Relaxed structures: Fd-3m HfW2(110) on Im-3m W(110)

1 cell of HfW2(110) on 6 of W(110), with [1-10] along [1-1-1]; the film is strained by +2.4% and +2.4% in the plane and −1.4% along its normal. The learned potential PET-MAD placed the film on the substrate, for up to three pairs of terminations. DFT then relaxed up to 6 Å on each side of the interface, with the rest of the substrate held and the rest of the film rigid, and the same atoms of each slab alone.

The interface (10 Hf and 56 W atoms), relaxed in r2SCAN+rVV10:
66
Lattice="-5.4713 0 0 0 -7.7376 0 0 0 38.4" pbc="T T F"
W -4.559 -6.445 6.749
W -1.823 -6.445 6.749
W -5.47 -3.866 6.749
W -2.735 -3.866 6.749
W -3.647 -1.287 6.749
W -0.911 -1.287 6.749
W -5.47 -7.736 8.9
W -2.734 -7.736 8.9
W -3.646 -5.157 8.9
W -0.911 -5.157 8.9
W -4.558 -2.578 8.9
W -1.823 -2.578 8.9
W -4.559 -6.448 11.128
W -1.824 -6.448 11.128
W -2.736 -3.869 11.128
W 0 -3.869 11.128
W -3.647 -1.29 11.128
W -0.912 -1.29 11.128
W -2.741 -7.736 13.352
W -3.644 -5.159 13.374
W -0.908 -5.161 13.352
W -4.56 -2.579 13.356
W -1.824 -2.58 13.37
W -0.004 0 13.374
W -4.56 -6.449 15.617
W -1.825 -6.449 15.623
W -5.464 -3.873 15.599
W -2.736 -3.878 15.584
W -3.657 -1.286 15.599
W -0.914 -1.281 15.584
W -2.744 -7.726 17.796
W -0.906 -5.172 17.795
W -4.561 -2.58 17.783
W -1.825 -2.579 17.773
W -3.644 -5.103 17.898
W -0.007 -0.058 17.897
W -4.563 -6.449 19.998
W -1.827 -6.449 20.003
Hf -0.425 -3.593 20.131
Hf -3.231 -1.57 20.131
W -3.203 -4.493 21.191
W -0.454 -0.668 21.19
Hf -3.197 -7.394 22.597
Hf -0.46 -5.506 22.597
W -4.565 -2.581 22.589
W -1.829 -2.581 22.587
W -3.197 -4.525 23.875
W -0.461 -0.637 23.875
W -1.829 -6.45 25.199
W -4.564 -6.449 25.199
Hf -0.462 -3.548 25.2
Hf -3.197 -1.615 25.199
W -3.197 -4.515 26.516
W -0.461 -0.647 26.516
W -4.564 -2.581 27.819
W -1.827 -2.58 27.82
Hf -3.197 -7.412 27.881
Hf -0.461 -5.488 27.881
W -3.195 -4.496 29.175
W -0.458 -0.664 29.176
Hf -0.461 -3.547 30.413
Hf -3.192 -1.615 30.416
W -1.829 -6.452 30.548
W -4.561 -6.451 30.55
W -3.19 -4.439 31.609
W -0.46 -0.718 31.613

The strained slab of Fd-3m HfW2(110) alone (10 Hf and 20 W atoms), relaxed in r2SCAN+rVV10:
30
Lattice="-5.4713 0 0 0 -7.7376 0 0 0 25.6" pbc="T T F"
W -4.577 -6.45 7.039
W -1.841 -6.45 7.039
Hf -0.474 -3.611 7.103
Hf -3.209 -1.552 7.103
W -3.209 -4.555 8.182
W -0.473 -0.608 8.183
Hf -3.209 -7.385 9.522
Hf -0.474 -5.516 9.522
W -4.577 -2.582 9.511
W -1.842 -2.582 9.511
W -3.209 -4.511 10.846
W -0.474 -0.652 10.846
W -4.577 -6.45 12.145
W -1.842 -6.451 12.144
Hf -0.474 -3.548 12.145
Hf -3.209 -1.615 12.145
W -3.21 -4.516 13.461
W -0.474 -0.647 13.461
Hf -3.21 -7.412 14.827
Hf -0.474 -5.489 14.826
W -4.576 -2.581 14.764
W -1.84 -2.581 14.765
W -3.207 -4.496 16.121
W -0.471 -0.664 16.121
Hf -0.474 -3.548 17.359
Hf -3.205 -1.616 17.361
W -4.574 -6.452 17.496
W -1.842 -6.453 17.493
W -3.203 -4.44 18.554
W -0.472 -0.719 18.558

The interface (10 Hf and 56 W atoms), relaxed in r2SCAN+rVV10:
66
Lattice="-5.4713 0 0 0 -7.7376 0 0 0 38.4" pbc="T T F"
W -4.559 -6.445 7.088
W -1.823 -6.445 7.088
W -5.47 -3.866 7.088
W -2.735 -3.866 7.088
W -3.647 -1.287 7.088
W -0.911 -1.287 7.088
W -5.47 -7.736 9.239
W -2.734 -7.736 9.239
W -3.646 -5.157 9.239
W -0.911 -5.157 9.239
W -4.558 -2.578 9.239
W -1.823 -2.578 9.239
W -4.559 -6.448 11.467
W -1.824 -6.448 11.467
W -2.736 -3.869 11.467
W 0 -3.869 11.467
W -3.647 -1.29 11.467
W -0.912 -1.29 11.467
W -3.646 -5.158 13.704
W -0.912 -5.155 13.706
W -4.56 -2.583 13.706
W -1.825 -2.58 13.704
W -2.736 0 13.699
W 0 0 13.703
W -4.556 -6.444 15.943
W -1.823 -6.438 15.927
W 0 -3.869 15.936
W -3.649 -1.3 15.927
W -0.915 -1.294 15.943
W -2.736 -3.869 15.963
W -2.736 0 18.118
W 0 0 18.149
W -3.66 -5.132 18.186
W -0.879 -5.138 18.177
W -4.592 -2.6 18.177
W -1.812 -2.605 18.186
W -1.856 -6.459 20.181
W -3.616 -1.278 20.181
W -2.736 -3.869 20.554
W 0 -3.869 20.619
Hf -4.514 -6.46 20.752
Hf -0.957 -1.278 20.752
W -1.347 -5.617 22.381
W -4.124 -2.121 22.381
W -2.735 0 23.51
W 0 0 23.544
Hf -4.085 -4.84 23.566
Hf -1.385 -2.898 23.566
W -1.367 -5.803 24.899
W -4.103 -1.935 24.899
Hf -4.103 -6.772 26.216
W -5.471 -3.869 26.216
W -2.735 -3.869 26.216
Hf -1.368 -0.967 26.216
W -1.366 -5.808 27.514
W -4.103 -1.93 27.514
Hf -4.101 -4.802 28.846
Hf -1.368 -2.94 28.845
W -5.47 0 28.864
W -2.735 -0.001 28.864
W -1.363 -5.809 30.232
W -4.103 -1.933 30.235
Hf -4.102 -6.711 31.261
W -2.727 -3.863 31.317
W -0.003 -3.864 31.316
Hf -1.369 -1.037 31.264

The strained slab of Fd-3m HfW2(110) alone (10 Hf and 20 W atoms), relaxed in r2SCAN+rVV10:
30
Lattice="-5.4713 0 0 0 -7.7376 0 0 0 25.6" pbc="T T F"
W -1.364 -5.856 7.066
W -4.099 -1.886 7.066
W -5.467 -3.871 8.148
W -2.732 -3.872 8.148
Hf -4.099 -6.787 8.281
Hf -1.364 -0.956 8.281
W -1.364 -5.809 9.499
W -4.099 -1.934 9.5
Hf -4.099 -4.83 10.815
Hf -1.364 -2.913 10.815
W -5.467 -0.003 10.864
W -2.732 -0.003 10.864
W -1.364 -5.806 12.139
W -4.099 -1.937 12.14
Hf -4.099 -6.774 13.457
W -5.467 -3.871 13.457
W -2.732 -3.872 13.457
Hf -1.364 -0.969 13.457
W -1.363 -5.811 14.755
W -4.099 -1.932 14.755
Hf -4.098 -4.805 16.087
Hf -1.364 -2.943 16.085
W -5.466 -0.003 16.104
W -2.732 -0.003 16.104
W -1.359 -5.812 17.472
W -4.099 -1.936 17.475
Hf -4.098 -6.713 18.501
Hf -1.366 -1.04 18.504
W -5.471 -3.866 18.557
W -2.723 -3.865 18.558

The interface (10 Hf and 56 W atoms), relaxed in r2SCAN+rVV10:
66
Lattice="-5.4713 0 0 0 -7.7376 0 0 0 38.4" pbc="T T F"
W -4.559 -6.445 6.588
W -1.823 -6.445 6.588
W -5.47 -3.866 6.588
W -2.735 -3.866 6.588
W -3.647 -1.287 6.588
W -0.911 -1.287 6.588
W -5.47 -7.736 8.739
W -2.734 -7.736 8.739
W -3.646 -5.157 8.739
W -0.911 -5.157 8.739
W -4.558 -2.578 8.739
W -1.823 -2.578 8.739
W -4.559 -6.448 10.967
W -1.824 -6.448 10.967
W -2.736 -3.869 10.967
W 0 -3.869 10.967
W -3.647 -1.29 10.967
W -0.912 -1.29 10.967
W -2.737 -7.734 13.202
W -3.647 -5.164 13.199
W -0.915 -5.158 13.199
W -4.561 -2.574 13.203
W -1.822 -2.57 13.2
W -0.005 -0.001 13.204
W -4.583 -6.469 15.425
W -0.004 -3.862 15.429
W -2.734 -3.85 15.405
W -3.649 -1.272 15.447
W -1.823 -6.451 15.475
W -0.903 -1.256 15.452
W -3.716 -5.233 17.524
W -4.552 -2.495 17.644
W -1.787 -2.516 17.599
W -2.734 -7.694 17.719
W -0.898 -5.127 17.683
W -0.013 -0.003 17.882
W -2.967 -3.927 19.387
W -4.53 -6.268 20.097
W -1.769 -6.284 20.066
Hf -0.289 -3.329 20.284
Hf -3.154 -1.296 20.263
W -0.38 -0.415 21.42
W -3.14 -4.378 21.713
Hf -3.139 -7.215 22.825
Hf -0.392 -5.332 22.835
W -1.75 -2.333 22.842
W -4.496 -2.332 22.856
W -0.396 -0.425 24.148
W -3.134 -4.296 24.206
W -4.498 -6.243 25.487
W -1.763 -6.244 25.487
Hf -0.396 -3.341 25.487
Hf -3.131 -1.408 25.487
W -3.13 -4.299 26.768
W -0.395 -0.431 26.799
Hf -0.395 -5.317 28.125
W -4.512 -2.349 28.113
W -1.747 -2.349 28.112
Hf -3.13 -7.207 28.165
W -3.13 -4.297 29.366
W -0.391 -0.449 29.569
Hf -0.394 -3.454 30.622
Hf -3.129 -1.509 30.615
W -4.521 -6.251 30.709
W -1.736 -6.248 30.706
W -3.136 -4.331 31.799

The strained slab of Fd-3m HfW2(110) alone (10 Hf and 20 W atoms), relaxed in r2SCAN+rVV10:
30
Lattice="-5.4713 0 0 0 -7.7376 0 0 0 25.92" pbc="T T F"
W -3.151 -4.307 6.624
W -4.539 -6.233 7.735
W -1.761 -6.232 7.735
Hf -0.414 -3.428 7.839
Hf -3.15 -1.471 7.849
W -0.414 -0.362 8.953
W -3.15 -4.316 9.063
Hf -3.15 -7.184 10.309
Hf -0.414 -5.281 10.347
W -4.522 -2.347 10.343
W -1.778 -2.347 10.343
W -0.414 -0.408 11.636
W -3.15 -4.288 11.672
W -4.518 -6.22 12.964
W -1.783 -6.221 12.964
Hf -0.415 -3.318 12.964
Hf -3.15 -1.386 12.964
W -3.15 -4.277 14.245
W -0.414 -0.408 14.276
Hf -3.149 -7.184 15.642
Hf -0.414 -5.294 15.602
W -4.531 -2.327 15.589
W -1.767 -2.326 15.588
W -3.149 -4.274 16.843
W -0.41 -0.426 17.045
Hf -0.413 -3.432 18.099
Hf -3.149 -1.486 18.091
W -4.541 -6.228 18.186
W -1.756 -6.225 18.182
W -3.155 -4.308 19.275
